Relaxed structures: F-43m BP(111)B on P42/nmc HfO2(101)

8 cells of BP(111)B on 3 of HfO2(101), with [10-1] along [10-1]; the film is strained by −2.1% and −3.6% in the plane and +0.8% along its normal. The learned potential PET-MAD placed the film on the substrate, for up to three pairs of terminations. DFT then relaxed up to 6 Å on each side of the interface, with the rest of the substrate held and the rest of the film rigid, and the same atoms of each slab alone.

The interface (72 B, 42 Hf, 84 O and 72 P atoms), relaxed in r2SCAN+rVV10:
270
Lattice="0 6.265 0 -10.6927 0 0 0 0 57.6" pbc="T T F"
O -8.926 5.683 6.526
O -5.362 5.683 6.526
O -1.798 5.683 6.526
O -7.128 2.238 6.73
O -3.564 2.238 6.73
O 0 2.238 6.73
Hf -8.917 1.302 7.361
Hf -5.352 1.302 7.361
Hf -1.788 1.302 7.361
Hf -10.681 4.524 7.457
Hf -7.116 4.524 7.457
Hf -3.552 4.524 7.457
O -8.907 3.644 8.042
O -5.343 3.644 8.042
O -1.778 3.644 8.042
O -7.134 0.114 8.286
O -3.57 0.114 8.286
O -0.006 0.114 8.286
O -8.915 1.509 9.428
O -5.35 1.509 9.428
O -1.786 1.509 9.428
O -10.691 4.261 9.691
O -7.126 4.261 9.691
O -3.562 4.261 9.691
Hf -10.692 0.277 10.331
Hf -7.127 0.277 10.331
Hf -3.563 0.277 10.331
Hf -8.911 3.38 10.287
Hf -5.347 3.38 10.287
Hf -1.783 3.38 10.287
O -8.91 5.679 10.914
O -5.346 5.679 10.914
O -1.782 5.679 10.914
O -7.128 2.149 11.181
O -3.564 2.149 11.181
O 0 2.149 11.181
O -8.911 3.565 12.371
O -5.346 3.565 12.371
O -1.782 3.565 12.371
O -7.128 0.022 12.655
O -3.564 0.022 12.655
O 0 0.022 12.655
Hf -7.128 2.3 13.246
Hf -3.564 2.3 13.246
Hf 0 2.3 13.246
Hf -8.911 5.433 13.246
Hf -5.346 5.433 13.246
Hf -1.782 5.433 13.246
O -8.911 1.446 13.837
O -5.346 1.446 13.837
O -1.782 1.446 13.837
O -7.128 4.168 14.121
O -3.564 4.168 14.121
O 0 4.168 14.121
O -8.911 5.593 15.302
O -5.346 5.593 15.302
O -1.782 5.593 15.302
O -7.128 2.05 15.586
O -3.564 2.05 15.586
O 0 2.05 15.586
Hf -8.911 1.196 16.177
Hf -5.346 1.196 16.177
Hf -1.782 1.196 16.177
Hf -7.128 4.328 16.177
Hf -3.564 4.328 16.177
Hf 0 4.328 16.177
O -8.911 3.474 16.768
O -5.346 3.474 16.768
O -1.782 3.474 16.768
O -7.128 6.196 17.052
O -3.564 6.196 17.052
O 0 6.196 17.052
O -8.911 1.356 18.233
O -5.346 1.356 18.233
O -1.782 1.356 18.233
O -7.128 4.077 18.517
O -3.564 4.077 18.517
O 0 4.077 18.517
Hf -7.128 0.091 19.108
Hf -3.564 0.091 19.108
Hf 0 0.091 19.108
Hf -8.911 3.223 19.108
Hf -5.346 3.223 19.108
Hf -1.782 3.223 19.108
O -8.911 5.502 19.699
O -5.346 5.502 19.699
O -1.782 5.502 19.699
O -7.128 1.959 19.983
O -3.564 1.959 19.983
O 0 1.959 19.983
O -5.338 3.349 21.159
O -8.912 3.391 21.234
O -1.79 3.357 21.154
O -7.103 6.079 21.38
O -0.025 6.087 21.415
O -3.561 6.196 21.514
Hf -7.161 2.175 22.039
Hf -8.916 5.336 21.976
Hf -3.56 2.083 22.056
Hf -10.651 2.206 22.05
Hf -5.314 5.247 22.059
Hf -1.794 5.225 22.115
O -8.887 1.161 22.558
O -5.497 1.237 22.742
O -1.66 1.3 22.723
O -3.565 3.983 22.807
O -0.22 4.045 22.949
O -6.933 4.083 22.894
O -8.985 5.174 24.017
O -3.63 1.852 24.199
O -5.069 5.391 24.238
O -2.072 5.487 24.191
O -10.345 2.119 24.397
O -7.381 2.172 24.433
Hf -5.524 1.148 24.939
Hf -1.578 1.137 24.874
Hf -3.557 3.94 24.881
Hf -6.922 4.225 24.906
Hf -8.926 0.768 24.998
Hf -10.691 4.196 25.052
O -1.75 3.19 25.208
O -7.119 6.19 25.356
O -5.346 3.133 25.619
O -0.033 6.168 25.671
O -8.608 4.158 26.233
O -2.937 0.974 26.365
P -8.441 1.368 27.648
P -0.207 2.963 27.628
P -3.088 4.489 27.631
P -5.507 6.17 27.613
P -8.395 4.358 27.843
P -2.948 1.195 27.928
B -6.897 0.746 28.617
B -9.242 2.851 28.586
B -1.562 3.866 28.637
B -6.801 5.069 28.55
B -3.87 5.972 28.599
B -1.43 1.93 28.673
B -3.263 2.897 28.654
B -8.618 6.031 28.654
P -6.573 1.284 30.483
P -1.193 1.374 30.527
P -9.209 2.878 30.512
P -3.828 2.881 30.518
P -1.233 4.429 30.491
P -6.533 4.504 30.464
P -9.185 6.015 30.521
P -3.875 6.009 30.515
B -4.764 1.32 31.149
B -7.406 2.899 31.134
B -10.114 4.447 31.146
B -10.092 1.319 31.176
B -4.747 4.443 31.167
B -2.078 6.031 31.151
B -2.078 2.897 31.284
B -7.424 6.013 31.264
P -10.095 1.319 33.147
P -4.749 1.319 33.147
P -7.422 2.885 33.147
P -2.076 2.885 33.147
P -10.095 4.452 33.147
P -4.749 4.452 33.147
P -7.422 6.018 33.147
P -2.076 6.018 33.147
B -8.307 1.32 33.824
B -2.961 1.32 33.824
B -5.634 2.886 33.824
B -0.287 2.886 33.824
B -8.307 4.452 33.824
B -2.961 4.452 33.824
B -5.634 6.018 33.824
B -0.287 6.018 33.824
P -8.313 1.319 35.78
P -2.967 1.319 35.78
P -5.64 2.885 35.78
P -0.294 2.885 35.78
P -8.313 4.452 35.78
P -2.967 4.452 35.78
P -5.64 6.018 35.78
P -0.294 6.018 35.78
B -6.525 1.32 36.458
B -1.179 1.32 36.458
B -9.198 2.886 36.458
B -3.852 2.886 36.458
B -6.525 4.452 36.458
B -1.179 4.452 36.458
B -9.198 6.018 36.458
B -3.852 6.018 36.458
P -6.531 1.319 38.414
P -1.185 1.319 38.414
P -9.204 2.885 38.414
P -3.858 2.885 38.414
P -6.531 4.452 38.414
P -1.185 4.452 38.414
P -9.204 6.018 38.414
P -3.858 6.018 38.414
B -10.089 1.32 39.091
B -4.743 1.32 39.091
B -7.416 2.886 39.091
B -2.07 2.886 39.091
B -10.089 4.452 39.091
B -4.743 4.452 39.091
B -7.416 6.018 39.091
B -2.07 6.018 39.091
P -10.095 1.319 41.047
P -4.749 1.319 41.047
P -7.422 2.885 41.047
P -2.076 2.885 41.047
P -10.095 4.452 41.047
P -4.749 4.452 41.047
P -7.422 6.018 41.047
P -2.076 6.018 41.047
B -8.307 1.32 41.725
B -2.961 1.32 41.725
B -5.634 2.886 41.725
B -0.287 2.886 41.725
B -8.307 4.452 41.725
B -2.961 4.452 41.725
B -5.634 6.018 41.725
B -0.287 6.018 41.725
P -8.313 1.319 43.681
P -2.967 1.319 43.681
P -5.64 2.885 43.681
P -0.294 2.885 43.681
P -8.313 4.452 43.681
P -2.967 4.452 43.681
P -5.64 6.018 43.681
P -0.294 6.018 43.681
B -6.525 1.32 44.358
B -1.179 1.32 44.358
B -9.198 2.886 44.358
B -3.852 2.886 44.358
B -6.525 4.452 44.358
B -1.179 4.452 44.358
B -9.198 6.018 44.358
B -3.852 6.018 44.358
P -6.547 1.321 46.305
P -9.179 2.863 46.305
P -3.833 2.912 46.306
P -1.201 4.453 46.305
P -9.179 6.045 46.306
P -3.833 5.996 46.305
P -1.175 1.322 46.354
P -6.521 4.455 46.354
B -4.729 1.321 46.766
B -10.076 4.454 46.766
B -10.087 1.323 47.039
B -7.399 2.894 47.04
B -2.053 2.882 47.042
B -4.74 4.455 47.039
B -7.399 6.014 47.042
B -2.053 6.027 47.04
P -4.728 1.324 48.617
P -10.075 4.457 48.617
P -10.106 1.327 49.133
P -7.388 2.916 49.13
P -2.042 2.869 49.132
P -4.76 4.459 49.133
P -7.388 6.001 49.132
P -2.042 6.048 49.13
B -8.287 1.326 49.329
B -2.941 4.458 49.329
B -3.122 1.327 49.633
B -5.523 2.729 49.632
B -0.178 3.054 49.634
B -8.469 4.459 49.633
B -0.177 5.862 49.632
B -5.525 6.187 49.634
P -4.722 1.325 51.009
P -10.068 4.458 51.009

The strained slab of F-43m BP(111)B alone (72 B and 72 P atoms), relaxed in r2SCAN+rVV10:
144
Lattice="0 6.265 0 -10.6927 0 0 0 0 38.4" pbc="T T F"
P -8.344 1.343 7.364
P -2.995 1.272 7.364
P -0.265 2.875 7.363
P -8.342 4.404 7.364
P -2.998 4.475 7.364
P -5.611 6.007 7.363
B -9.214 2.874 8.336
B -3.868 6.006 8.336
B -6.927 0.625 8.587
B -1.582 1.99 8.588
B -3.114 2.875 8.578
B -1.581 3.757 8.587
B -6.928 5.122 8.587
B -8.46 6.007 8.578
P -9.214 2.874 10.301
P -3.868 6.006 10.301
P -6.562 1.265 10.392
P -1.216 1.348 10.393
P -3.828 2.874 10.39
P -1.216 4.398 10.393
P -6.563 4.481 10.392
P -9.173 6.006 10.389
B -10.094 1.315 11.018
B -4.748 1.3 11.018
B -7.434 2.873 11.016
B -10.094 4.432 11.018
B -4.748 4.448 11.018
B -2.087 6.006 11.016
B -2.083 2.873 11.174
B -7.429 6.006 11.174
P -10.099 1.307 13.023
P -4.752 1.307 13.023
P -7.426 2.873 13.023
P -2.079 2.873 13.023
P -10.099 4.439 13.023
P -4.752 4.439 13.023
P -7.426 6.006 13.023
P -2.079 6.006 13.023
B -8.31 1.307 13.7
B -2.964 1.307 13.7
B -5.637 2.873 13.7
B -0.291 2.873 13.7
B -8.31 4.44 13.7
B -2.964 4.44 13.7
B -5.637 6.006 13.7
B -0.291 6.006 13.7
P -8.317 1.307 15.656
P -2.97 1.307 15.656
P -5.644 2.873 15.656
P -0.297 2.873 15.656
P -8.317 4.439 15.656
P -2.97 4.439 15.656
P -5.644 6.006 15.656
P -0.297 6.006 15.656
B -6.528 1.307 16.334
B -1.182 1.307 16.334
B -9.201 2.873 16.334
B -3.855 2.873 16.334
B -6.528 4.44 16.334
B -1.182 4.44 16.334
B -9.201 6.006 16.334
B -3.855 6.006 16.334
P -6.535 1.307 18.29
P -1.188 1.307 18.29
P -9.208 2.873 18.29
P -3.861 2.873 18.29
P -6.535 4.439 18.29
P -1.188 4.439 18.29
P -9.208 6.006 18.29
P -3.861 6.006 18.29
B -10.092 1.307 18.967
B -4.746 1.307 18.967
B -7.419 2.873 18.967
B -2.073 2.873 18.967
B -10.092 4.44 18.967
B -4.746 4.44 18.967
B -7.419 6.006 18.967
B -2.073 6.006 18.967
P -10.099 1.307 20.923
P -4.752 1.307 20.923
P -7.426 2.873 20.923
P -2.079 2.873 20.923
P -10.099 4.439 20.923
P -4.752 4.439 20.923
P -7.426 6.006 20.923
P -2.079 6.006 20.923
B -8.31 1.307 21.601
B -2.964 1.307 21.601
B -5.637 2.873 21.601
B -0.291 2.873 21.601
B -8.31 4.44 21.601
B -2.964 4.44 21.601
B -5.637 6.006 21.601
B -0.291 6.006 21.601
P -8.317 1.307 23.557
P -2.97 1.307 23.557
P -5.644 2.873 23.557
P -0.297 2.873 23.557
P -8.317 4.439 23.557
P -2.97 4.439 23.557
P -5.644 6.006 23.557
P -0.297 6.006 23.557
B -6.528 1.307 24.234
B -1.182 1.307 24.234
B -9.201 2.873 24.234
B -3.855 2.873 24.234
B -6.528 4.44 24.234
B -1.182 4.44 24.234
B -9.201 6.006 24.234
B -3.855 6.006 24.234
P -6.551 1.309 26.181
P -1.178 1.31 26.23
P -9.182 2.851 26.181
P -3.836 2.9 26.183
P -6.525 4.442 26.23
P -1.204 4.441 26.181
P -9.182 6.032 26.183
P -3.836 5.983 26.181
B -4.733 1.309 26.642
B -10.079 4.442 26.642
B -10.09 1.31 26.916
B -7.403 2.882 26.916
B -2.056 2.87 26.918
B -4.744 4.443 26.916
B -7.403 6.002 26.918
B -2.057 6.015 26.916
P -4.732 1.312 28.494
P -10.078 4.445 28.494
P -10.11 1.314 29.009
P -7.392 2.904 29.006
P -2.045 2.856 29.008
P -4.763 4.447 29.009
P -7.391 5.989 29.008
P -2.045 6.036 29.006
B -8.291 1.313 29.205
B -2.945 4.446 29.205
B -3.126 1.314 29.509
B -5.527 2.717 29.508
B -0.182 3.042 29.51
B -8.472 4.447 29.509
B -0.18 5.85 29.508
B -5.528 6.175 29.51
P -4.726 1.313 30.885
P -10.072 4.445 30.885

The interface (72 B, 42 Hf, 84 O and 72 P atoms), relaxed in r2SCAN+rVV10:
270
Lattice="0 6.265 0 -10.6927 0 0 0 0 57.6" pbc="T T F"
O -8.926 5.683 7.01
O -5.362 5.683 7.01
O -1.798 5.683 7.01
O -7.128 2.238 7.214
O -3.564 2.238 7.214
O 0 2.238 7.214
Hf -8.917 1.302 7.844
Hf -5.352 1.302 7.844
Hf -1.788 1.302 7.844
Hf -10.681 4.524 7.941
Hf -7.116 4.524 7.941
Hf -3.552 4.524 7.941
O -8.907 3.644 8.525
O -5.343 3.644 8.525
O -1.778 3.644 8.525
O -7.134 0.114 8.77
O -3.57 0.114 8.77
O -0.006 0.114 8.77
O -8.915 1.509 9.912
O -5.35 1.509 9.912
O -1.786 1.509 9.912
O -10.691 4.261 10.175
O -7.126 4.261 10.175
O -3.562 4.261 10.175
Hf -10.692 0.277 10.814
Hf -7.127 0.277 10.814
Hf -3.563 0.277 10.814
Hf -8.911 3.38 10.77
Hf -5.347 3.38 10.77
Hf -1.783 3.38 10.77
O -8.91 5.679 11.398
O -5.346 5.679 11.398
O -1.782 5.679 11.398
O -7.128 2.149 11.665
O -3.564 2.149 11.665
O 0 2.149 11.665
O -8.911 3.565 12.855
O -5.346 3.565 12.855
O -1.782 3.565 12.855
O -7.128 0.022 13.139
O -3.564 0.022 13.139
O 0 0.022 13.139
Hf -7.128 2.3 13.73
Hf -3.564 2.3 13.73
Hf 0 2.3 13.73
Hf -8.911 5.433 13.73
Hf -5.346 5.433 13.73
Hf -1.782 5.433 13.73
O -8.911 1.446 14.32
O -5.346 1.446 14.32
O -1.782 1.446 14.32
O -7.128 4.168 14.604
O -3.564 4.168 14.604
O 0 4.168 14.604
O -8.911 5.593 15.786
O -5.346 5.593 15.786
O -1.782 5.593 15.786
O -7.128 2.05 16.07
O -3.564 2.05 16.07
O 0 2.05 16.07
Hf -8.911 1.196 16.661
Hf -5.346 1.196 16.661
Hf -1.782 1.196 16.661
Hf -7.128 4.328 16.661
Hf -3.564 4.328 16.661
Hf 0 4.328 16.661
O -8.911 3.474 17.251
O -5.346 3.474 17.251
O -1.782 3.474 17.251
O -7.128 6.196 17.536
O -3.564 6.196 17.536
O 0 6.196 17.536
O -8.911 1.356 18.717
O -5.346 1.356 18.717
O -1.782 1.356 18.717
O -7.128 4.077 19.001
O -3.564 4.077 19.001
O 0 4.077 19.001
Hf -7.128 0.091 19.592
Hf -3.564 0.091 19.592
Hf 0 0.091 19.592
Hf -8.911 3.223 19.592
Hf -5.346 3.223 19.592
Hf -1.782 3.223 19.592
O -8.911 5.502 20.183
O -5.346 5.502 20.183
O -1.782 5.502 20.183
O -7.128 1.959 20.467
O -3.564 1.959 20.467
O 0 1.959 20.467
O -8.884 3.339 21.659
O -5.344 3.373 21.678
O -1.869 3.46 21.659
O -10.601 6.08 21.948
O -7.113 6.093 22.018
O -3.642 6.065 21.956
Hf -7.1 2.032 22.481
Hf -10.676 2.094 22.547
Hf -3.478 2.2 22.534
Hf -8.906 5.181 22.527
Hf -5.323 5.191 22.639
Hf -1.79 5.338 22.563
O -1.758 1.183 22.671
O -5.312 1.317 23.25
O -8.853 1.335 23.28
O -0.051 3.979 23.399
O -7.125 3.806 23.49
O -3.593 4.062 23.542
O -8.936 5.372 24.53
O -0.169 1.718 24.72
O -3.249 1.779 24.678
O -5.562 5.416 24.699
O -1.747 5.535 24.653
Hf -5.069 1.078 25.318
O -7.076 1.679 25.267
Hf -9.046 0.974 25.434
Hf -10.662 4.257 25.419
Hf -7.075 3.832 25.483
Hf -3.45 4.274 25.616
Hf -1.718 1.01 25.839
O -5.137 3.144 25.943
O -9.033 3.125 25.969
O -1.703 3.331 26.139
O -3.628 6.179 26.329
O -10.584 6.075 26.388
O -7.543 5.582 26.586
B -7.676 5.625 27.896
B -1.751 1.193 28.418
P -3.563 4.29 28.958
P -8.797 1.133 29.112
P -6.259 2.763 29.124
P -0.863 2.723 29.245
P -8.799 4.431 29.214
P -3.509 1.204 29.273
P -6.289 5.892 29.324
P -0.877 5.933 29.302
B -9.703 2.741 29.713
B -4.434 2.797 29.811
B -1.827 4.318 29.784
B -4.391 5.837 29.751
B -9.761 5.946 29.917
B -7.091 1.232 29.982
B -7.071 4.285 30.049
B -1.751 1.2 30.144
P -9.743 2.769 31.791
P -4.424 2.759 31.814
P -1.753 4.322 31.817
P -4.428 5.883 31.801
P -7.096 1.205 31.893
P -7.088 4.311 31.934
P -9.766 5.904 31.868
P -1.748 1.199 32.005
B -10.625 1.212 32.541
B -5.294 1.191 32.522
B -2.651 2.78 32.539
B -10.653 4.324 32.502
B -5.29 4.321 32.538
B -2.648 5.871 32.53
B -7.984 2.756 32.565
B -7.976 5.895 32.555
P -10.65 1.194 34.495
P -5.303 1.194 34.495
P -7.976 2.76 34.495
P -2.63 2.76 34.495
P -10.65 4.327 34.495
P -5.303 4.327 34.495
P -7.976 5.893 34.495
P -2.63 5.893 34.495
B -8.861 1.195 35.172
B -3.515 1.195 35.172
B -6.188 2.761 35.172
B -0.842 2.761 35.172
B -8.861 4.327 35.172
B -3.515 4.327 35.172
B -6.188 5.893 35.172
B -0.842 5.893 35.172
P -8.867 1.194 37.128
P -3.521 1.194 37.128
P -6.194 2.76 37.128
P -0.848 2.76 37.128
P -8.867 4.327 37.128
P -3.521 4.327 37.128
P -6.194 5.893 37.128
P -0.848 5.893 37.128
B -7.079 1.195 37.806
B -1.733 1.195 37.806
B -9.752 2.761 37.806
B -4.406 2.761 37.806
B -7.079 4.327 37.806
B -1.733 4.327 37.806
B -9.752 5.893 37.806
B -4.406 5.893 37.806
P -7.085 1.194 39.762
P -1.739 1.194 39.762
P -9.758 2.76 39.762
P -4.412 2.76 39.762
P -7.085 4.327 39.762
P -1.739 4.327 39.762
P -9.758 5.893 39.762
P -4.412 5.893 39.762
B -10.643 1.195 40.439
B -5.297 1.195 40.439
B -7.97 2.761 40.439
B -2.624 2.761 40.439
B -10.643 4.327 40.439
B -5.297 4.327 40.439
B -7.97 5.893 40.439
B -2.624 5.893 40.439
P -10.65 1.194 42.395
P -5.303 1.194 42.395
P -7.976 2.76 42.395
P -2.63 2.76 42.395
P -10.65 4.327 42.395
P -5.303 4.327 42.395
P -7.976 5.893 42.395
P -2.63 5.893 42.395
B -8.861 1.195 43.073
B -3.515 1.195 43.073
B -6.188 2.761 43.073
B -0.842 2.761 43.073
B -8.861 4.327 43.073
B -3.515 4.327 43.073
B -6.188 5.893 43.073
B -0.842 5.893 43.073
P -8.867 1.194 45.029
P -3.521 1.194 45.029
P -6.194 2.76 45.029
P -0.848 2.76 45.029
P -8.867 4.327 45.029
P -3.521 4.327 45.029
P -6.194 5.893 45.029
P -0.848 5.893 45.029
B -7.079 1.195 45.706
B -1.733 1.195 45.706
B -9.752 2.761 45.706
B -4.406 2.761 45.706
B -7.079 4.327 45.706
B -1.733 4.327 45.706
B -9.752 5.893 45.706
B -4.406 5.893 45.706
P -7.072 1.201 47.653
P -1.725 1.193 47.652
P -9.746 2.763 47.686
P -4.409 2.763 47.655
P -7.071 4.325 47.652
P -1.725 4.334 47.653
P -9.755 5.896 47.655
P -4.4 5.896 47.686
B -10.637 1.189 48.338
B -5.291 1.206 48.339
B -7.944 2.763 48.338
B -2.612 2.764 48.279
B -10.637 4.339 48.339
B -5.29 4.322 48.338
B -7.959 5.896 48.279
B -2.598 5.896 48.338
P -2.619 2.767 50.313
P -7.965 5.899 50.313
P -0.007 1.105 50.372
P -5.351 1.291 50.372
P -7.842 2.767 50.367
P -5.354 4.238 50.372
P -0.005 4.423 50.372
P -2.496 5.899 50.367
B -8.871 1.239 50.575
B -3.524 1.161 50.575
B -0.783 2.765 50.569
B -8.87 4.293 50.575
B -3.525 4.371 50.575
B -6.13 5.898 50.569

The strained slab of F-43m BP(111)B alone (72 B and 72 P atoms), relaxed in r2SCAN+rVV10:
144
Lattice="0 6.265 0 -10.6927 0 0 0 0 35.84" pbc="T T F"
B -9.698 2.656 6.857
B -4.351 2.659 6.857
P -6.203 5.791 7.406
P -0.857 5.79 7.406
P -8.84 1.141 7.66
P -3.494 1.143 7.659
P -6.086 2.659 7.671
P -0.741 2.658 7.671
P -8.842 4.172 7.66
P -3.494 4.175 7.66
B -9.795 5.789 8.218
B -4.448 5.792 8.217
B -7.001 1.078 8.252
B -1.655 1.077 8.252
B -7.003 4.239 8.252
B -1.655 4.238 8.252
B -9.708 2.655 8.591
B -4.36 2.659 8.591
P -9.714 5.789 10.239
P -4.366 5.789 10.237
P -7.032 1.092 10.255
P -1.687 1.092 10.254
P -7.033 4.221 10.255
P -1.688 4.221 10.254
P -9.706 2.657 10.433
P -4.358 2.657 10.432
B -7.925 5.79 10.935
B -2.578 5.789 10.935
B -10.604 1.069 10.974
B -5.256 1.068 10.974
B -7.893 2.656 10.981
B -2.546 2.656 10.981
B -10.605 4.244 10.974
B -5.257 4.245 10.973
P -10.591 1.088 12.925
P -5.245 1.088 12.925
P -7.918 2.654 12.925
P -2.572 2.654 12.925
P -10.591 4.221 12.925
P -5.245 4.221 12.925
P -7.918 5.787 12.925
P -2.572 5.787 12.925
B -8.803 1.088 13.602
B -3.457 1.088 13.602
B -6.13 2.655 13.602
B -0.783 2.655 13.602
B -8.803 4.221 13.602
B -3.457 4.221 13.602
B -6.13 5.787 13.602
B -0.783 5.787 13.602
P -8.809 1.088 15.558
P -3.463 1.088 15.558
P -6.136 2.654 15.558
P -0.79 2.654 15.558
P -8.809 4.221 15.558
P -3.463 4.221 15.558
P -6.136 5.787 15.558
P -0.79 5.787 15.558
B -7.021 1.088 16.236
B -1.675 1.088 16.236
B -9.694 2.655 16.236
B -4.348 2.655 16.236
B -7.021 4.221 16.236
B -1.675 4.221 16.236
B -9.694 5.787 16.236
B -4.348 5.787 16.236
P -7.027 1.088 18.192
P -1.681 1.088 18.192
P -9.7 2.654 18.192
P -4.354 2.654 18.192
P -7.027 4.221 18.192
P -1.681 4.221 18.192
P -9.7 5.787 18.192
P -4.354 5.787 18.192
B -10.585 1.088 18.869
B -5.239 1.088 18.869
B -7.912 2.655 18.869
B -2.566 2.655 18.869
B -10.585 4.221 18.869
B -5.239 4.221 18.869
B -7.912 5.787 18.869
B -2.566 5.787 18.869
P -10.591 1.088 20.825
P -5.245 1.088 20.825
P -7.918 2.654 20.825
P -2.572 2.654 20.825
P -10.591 4.221 20.825
P -5.245 4.221 20.825
P -7.918 5.787 20.825
P -2.572 5.787 20.825
B -8.803 1.088 21.503
B -3.457 1.088 21.503
B -6.13 2.655 21.503
B -0.783 2.655 21.503
B -8.803 4.221 21.503
B -3.457 4.221 21.503
B -6.13 5.787 21.503
B -0.783 5.787 21.503
P -8.809 1.088 23.459
P -3.463 1.088 23.459
P -6.136 2.654 23.459
P -0.79 2.654 23.459
P -8.809 4.221 23.459
P -3.463 4.221 23.459
P -6.136 5.787 23.459
P -0.79 5.787 23.459
B -7.021 1.088 24.136
B -1.675 1.088 24.136
B -9.694 2.655 24.136
B -4.348 2.655 24.136
B -7.021 4.221 24.136
B -1.675 4.221 24.136
B -9.694 5.787 24.136
B -4.348 5.787 24.136
P -7.013 1.095 26.083
P -1.667 1.086 26.082
P -9.688 2.657 26.116
P -4.351 2.657 26.085
P -7.013 4.219 26.082
P -1.667 4.228 26.083
P -9.697 5.79 26.085
P -4.341 5.789 26.116
B -2.554 2.657 26.709
B -7.901 5.79 26.709
B -10.579 1.083 26.768
B -5.233 1.1 26.769
B -7.886 2.657 26.769
B -10.579 4.232 26.769
B -5.232 4.215 26.768
B -2.54 5.79 26.769
P -2.561 2.66 28.743
P -7.907 5.793 28.743
P -10.642 0.999 28.802
P -5.293 1.184 28.802
P -7.784 2.66 28.797
P -5.295 4.132 28.802
P -10.639 4.317 28.802
P -2.438 5.793 28.797
B -8.813 1.133 29.005
B -3.466 1.054 29.005
B -0.725 2.659 28.999
B -8.812 4.187 29.005
B -3.466 4.265 29.005
B -6.072 5.792 28.999
